Relaxed point defects in CoB (Pnma)

Each is one defect in a periodic cell, named by the atoms that it adds and removes. Nearby atoms may have rearranged, and its site needn't be the most stable one. Unless it was free, the lattice is the bulk crystal's, which may come from another functional.

Rh in place of one Co atom (B48Co47Rh), relaxed in r2SCAN:
96
Lattice="-5.1139 0 7.7629 5.1139 0 7.7629 5.1139 9.1335 0" pbc="T T T"
Co 3.454 6.841 1.451
B 4.904 8.334 1.491
Co 1.65 5.325 2.435
B 5.278 6.837 2.434
B 0.118 0.761 2.492
Co 1.653 2.309 2.454
Co -0.914 2.297 3.401
B 2.725 3.808 3.398
Co 4.206 5.326 3.387
B 2.716 6.843 3.398
Co 4.2 8.359 3.401
Co 0.907 0.761 4.377
B 2.392 2.286 4.368
Co 0.909 3.814 4.381
B 2.391 5.327 4.367
Co 6.023 6.841 4.381
B 2.389 8.367 4.366
B 7.506 8.37 4.368
Co -1.636 0.761 5.321
Co 3.45 0.761 5.323
B -0.157 2.289 5.335
Co 3.463 3.81 5.324
B -0.166 5.331 5.336
B 4.948 5.325 5.336
Co 3.47 6.841 5.326
B 4.957 8.366 5.335
B 0.175 0.761 6.308
Co 1.65 2.285 6.319
B 0.17 3.813 6.307
B 5.283 3.806 6.305
Co 1.649 5.33 6.316
Co 6.763 5.326 6.316
B 5.284 6.843 6.307
B 0.169 6.85 6.305
Co 1.672 8.349 6.29
Co 6.764 8.37 6.319
B -2.319 0.761 7.245
B 2.717 0.761 7.278
Co -0.884 2.291 7.262
Co 4.172 2.31 7.258
B -2.386 3.817 7.27
B 2.717 3.81 7.277
Co -0.905 5.332 7.268
Co 4.209 5.324 7.268
B 2.728 6.839 7.27
B 7.831 6.846 7.277
Co 9.286 8.346 7.258
Co 4.23 8.365 7.262
Rh -4.213 0.761 8.249
B -2.669 2.317 8.242
B 2.388 5.329 8.247
B 7.502 5.326 8.247
B 2.445 8.338 8.242
Co 0.906 0.761 8.261
B 2.381 2.286 8.254
Co 0.907 3.809 8.26
Co 6.02 3.808 8.258
Co 0.906 6.847 8.258
Co 6.021 6.847 8.26
B 7.495 8.37 8.254
Co -1.632 0.761 9.205
Co 3.438 0.761 9.22
B -0.163 2.286 9.221
Co -1.645 3.815 9.209
Co 3.454 3.815 9.214
B -0.164 5.328 9.218
B 4.95 5.328 9.218
Co 3.469 6.841 9.209
B 4.951 8.37 9.221
B 4.904 2.322 9.253
B 0.165 0.761 10.191
Co 1.646 2.286 10.201
B 0.166 3.808 10.191
B 5.278 3.819 10.197
Co 1.65 5.331 10.198
B 5.28 6.848 10.191
Co 1.653 8.347 10.217
Co 6.76 8.37 10.201
Co -0.907 2.284 11.15
Co 4.206 5.33 11.15
Co 4.207 8.372 11.15
B -2.396 0.761 11.151
B 2.722 0.761 11.161
B 2.716 3.812 11.161
B 2.725 6.848 11.16
Co 0.912 0.761 12.13
B 2.389 2.289 12.129
Co 0.903 3.813 12.133
B 2.391 5.329 12.13
Co 6.017 6.843 12.133
B -0.166 2.292 13.093
Co 3.47 3.815 13.089
Co 3.463 6.845 13.087
B 4.948 8.363 13.093
B 0.14 0.761 14.013
Co 1.672 2.306 14.053

One Co vacancy (B48Co47), relaxed in r2SCAN:
95
Lattice="-5.1139 0 7.7629 5.1139 0 7.7629 5.1139 9.1335 0" pbc="T T T"
Co 3.474 6.856 1.447
B 4.954 8.385 1.454
B 0.179 0.763 2.412
Co 1.64 2.233 2.407
Co 1.652 5.326 2.435
B 5.286 6.857 2.429
Co -0.909 2.285 3.393
B 2.722 3.811 3.399
Co 4.21 5.328 3.389
B 2.723 6.853 3.399
Co 4.204 8.374 3.393
Co 0.902 0.763 4.385
B 2.386 2.28 4.371
Co 0.908 3.799 4.373
B 2.393 5.331 4.37
Co 6.022 6.859 4.373
B 2.39 8.377 4.368
B 7.5 8.379 4.371
Co -1.656 0.763 5.334
Co 3.464 0.763 5.324
B -0.164 2.284 5.343
Co 3.472 3.8 5.328
B -0.16 5.336 5.341
B 4.954 5.323 5.341
Co 3.471 6.851 5.33
B 4.95 8.375 5.343
B 0.16 0.763 6.315
Co 1.657 2.284 6.322
B 0.17 3.807 6.313
B 5.285 3.792 6.317
Co 1.655 5.336 6.322
Co 6.769 5.322 6.322
B 0.171 6.867 6.317
B 5.284 6.851 6.313
Co 1.645 8.407 6.337
Co 6.771 8.374 6.322
B -2.471 0.763 7.301
B 2.746 0.763 7.287
Co -0.904 2.292 7.268
Co 4.239 2.255 7.279
B -2.387 3.802 7.276
B 2.73 3.804 7.279
Co -0.899 5.336 7.272
Co 4.215 5.322 7.273
B 2.727 6.857 7.276
B 7.844 6.855 7.279
Co 4.21 8.367 7.268
Co 9.353 8.403 7.279
B -2.729 2.276 8.245
B 2.409 2.281 8.248
B 2.397 5.331 8.25
B 7.511 5.328 8.25
B 2.385 8.383 8.245
B 7.523 8.378 8.248
Co 0.915 0.763 8.254
Co 0.913 3.812 8.258
Co 6.031 3.77 8.265
Co 6.027 6.847 8.258
Co 0.917 6.889 8.265
Co -1.695 0.763 9.187
Co 3.522 0.763 9.219
B -0.163 2.287 9.211
B 4.954 2.274 9.216
Co -1.655 3.804 9.211
Co 3.474 3.803 9.21
B -0.161 5.334 9.219
B 4.953 5.325 9.219
Co 3.459 6.854 9.211
B 4.951 8.371 9.211
B 0.168 0.763 10.177
Co 1.655 2.283 10.192
B 0.166 3.807 10.186
B 5.286 3.802 10.192
Co 1.652 5.333 10.198
B 5.28 6.852 10.186
Co 1.64 8.426 10.17
Co 6.769 8.376 10.192
Co -0.923 2.279 11.137
Co 4.191 8.379 11.137
B -2.397 0.763 11.157
B 2.727 0.763 11.161
B 2.723 3.806 11.161
Co 4.21 5.33 11.152
B 2.722 6.847 11.162
Co 0.902 0.763 12.125
B 2.39 2.282 12.131
Co 0.908 3.798 12.143
B 2.393 5.328 12.133
Co 6.022 6.861 12.143
B -0.161 2.277 13.104
Co 3.471 3.808 13.093
Co 3.472 6.858 13.091
B 4.953 8.382 13.104
B 0.186 0.763 14.061
Co 1.645 2.252 14.1

One B vacancy (B47Co48, net moment 0.1 μB), relaxed in r2SCAN:
95
Lattice="-5.1139 0 7.7629 5.1139 0 7.7629 5.1139 9.1335 0" pbc="T T T"
Co 3.468 6.861 1.444
B 4.969 8.388 1.458
Co 1.646 2.305 2.438
Co 1.651 5.327 2.436
B 5.283 6.872 2.428
Co -0.909 2.243 3.376
B 2.718 3.8 3.392
Co 4.205 5.335 3.384
B 2.732 6.859 3.393
Co 4.205 8.413 3.376
Co 0.909 0.761 4.431
B 2.378 2.279 4.364
Co 0.902 3.8 4.376
B 2.391 5.329 4.364
Co 6.016 6.855 4.376
B 2.392 8.377 4.368
B 7.492 8.377 4.364
Co -1.639 0.761 5.333
Co 3.458 0.761 5.322
B -0.165 2.278 5.345
Co 3.466 3.809 5.323
B -0.167 5.326 5.333
B 4.947 5.33 5.333
Co 3.465 6.854 5.326
B 4.949 8.377 5.345
B 0.174 0.761 6.322
Co 1.648 2.297 6.325
B 0.163 3.806 6.31
B 5.28 3.806 6.303
Co 1.649 5.33 6.312
Co 6.763 5.325 6.312
B 0.166 6.849 6.303
B 5.277 6.85 6.31
Co 1.648 8.373 6.314
Co 6.762 8.359 6.325
B -2.408 0.761 7.289
B 2.73 0.761 7.283
Co -0.916 2.281 7.277
Co 4.202 2.286 7.267
B -2.39 3.802 7.28
B 2.723 3.81 7.274
Co -0.906 5.33 7.268
Co 4.208 5.326 7.268
B 7.837 6.846 7.274
B 2.724 6.854 7.28
Co 4.198 8.374 7.277
Co 9.316 8.37 7.267
B 2.389 2.285 8.243
B 2.394 5.329 8.248
B 7.508 5.327 8.248
B 7.503 8.37 8.243
Co -4.263 0.761 8.265
Co 0.91 0.761 8.257
B -2.741 2.276 8.26
Co 0.909 3.81 8.261
Co 6.023 3.808 8.252
Co 0.909 6.848 8.252
Co 6.022 6.845 8.261
B 2.373 8.379 8.26
Co -1.671 0.761 9.215
Co 3.553 0.761 9.194
B -0.166 2.281 9.221
B 4.969 2.268 9.221
Co -1.644 3.81 9.207
Co 3.468 3.795 9.207
B -0.165 5.335 9.22
B 4.949 5.321 9.22
Co 3.47 6.846 9.207
B 4.948 8.375 9.221
B 0.16 0.761 10.189
Co 1.666 2.275 10.194
B 0.167 3.806 10.191
B 5.283 3.784 10.191
Co 1.651 5.329 10.199
B 5.281 6.85 10.191
Co 1.646 8.35 10.201
Co 6.78 8.381 10.194
B -2.45 0.761 11.143
B 2.758 0.761 11.142
Co -0.909 2.28 11.149
Co 4.205 5.32 11.147
Co 4.205 8.376 11.149
B 2.732 3.797 11.155
B 2.718 6.856 11.154
Co 0.921 0.761 12.135
B 2.392 2.279 12.131
Co 0.91 3.802 12.134
B 2.391 5.326 12.127
Co 6.024 6.854 12.134
B -0.17 2.281 13.098
Co 3.465 3.802 13.089
Co 3.466 6.847 13.086
B 4.944 8.375 13.098
B 0.163 0.761 14.07
Co 1.648 2.282 14.077
